Relaxed crystal structures

Li5Ti3O8 (R-3m), relaxed in r2SCAN:
{"group": "R-3m", "cell": {"a": 5.835, "c": 14.377}, "sites": [["Li", "3a", 0, 0, 0], ["Li", "3b", 0, 0, 0.5], ["Li", "9d", 0.5, 0, 0.5], ["Ti", "9e", 0.5, 0, 0], ["O", "6c", 0, 0, 0.2549], ["O", "18h", 0.1586, 0.8414, 0.591]]}

Li5Ti3O8 (C2), relaxed in r2SCAN:
{"group": "C2", "cell": {"a": 11.71, "b": 11.716, "c": 8.282, "beta": 90.33}, "sites": [["Li", "2a", 0, 0, 0], ["Li", "2a", 0, 0.243, 0], ["Li", "2a", 0, 0.4904, 0], ["Li", "2b", 0, 0.2383, 0.5], ["Li", "2b", 0, 0.7451, 0.5], ["Li", "2b", 0, 0.9896, 0.5], ["Li", "4c", 0.1193, 0.3626, 0.7543], ["Li", "4c", 0.12, 0.6176, 0.7513], ["Li", "4c", 0.1205, 0.8673, 0.7461], ["Li", "4c", 0.125, 0.6168, 0.2477], ["Li", "4c", 0.127, 0.1137, 0.7467], ["Li", "4c", 0.2443, 0.733, 0.4935], ["Li", "4c", 0.2468, 0.4948, 0.005], ["Ti", "2a", 0, 0.7393, 0], ["Ti", "2b", 0, 0.5008, 0.5], ["Ti", "4c", 0.1184, 0.1173, 0.2558], ["Ti", "4c", 0.1236, 0.8641, 0.2498], ["Ti", "4c", 0.1289, 0.3725, 0.2527], ["Ti", "4c", 0.2442, 0.2393, 0.9944], ["Ti", "4c", 0.2461, 0.9845, 0.5031], ["O", "4c", 0.0053, 0.7448, 0.2415], ["O", "4c", 0.0066, 0.4828, 0.2617], ["O", "4c", 0.012, 0.2371, 0.2522], ["O", "4c", 0.0125, 0.9927, 0.2461], ["O", "4c", 0.1221, 0.3738, 0.4965], ["O", "4c", 0.1229, 0.6032, 0.5024], ["O", "4c", 0.1246, 0.6293, 0.9969], ["O", "4c", 0.1252, 0.8562, 0.0031], ["O", "4c", 0.1301, 0.8679, 0.4924], ["O", "4c", 0.1322, 0.1115, 0.4891], ["O", "4c", 0.133, 0.1219, 0.0107], ["O", "4c", 0.1329, 0.3613, 0.0116], ["O", "4c", 0.2408, 0.2414, 0.2437], ["O", "4c", 0.2408, 0.9936, 0.2571], ["O", "4c", 0.2475, 0.7478, 0.2361], ["O", "4c", 0.2494, 0.4884, 0.257]]}
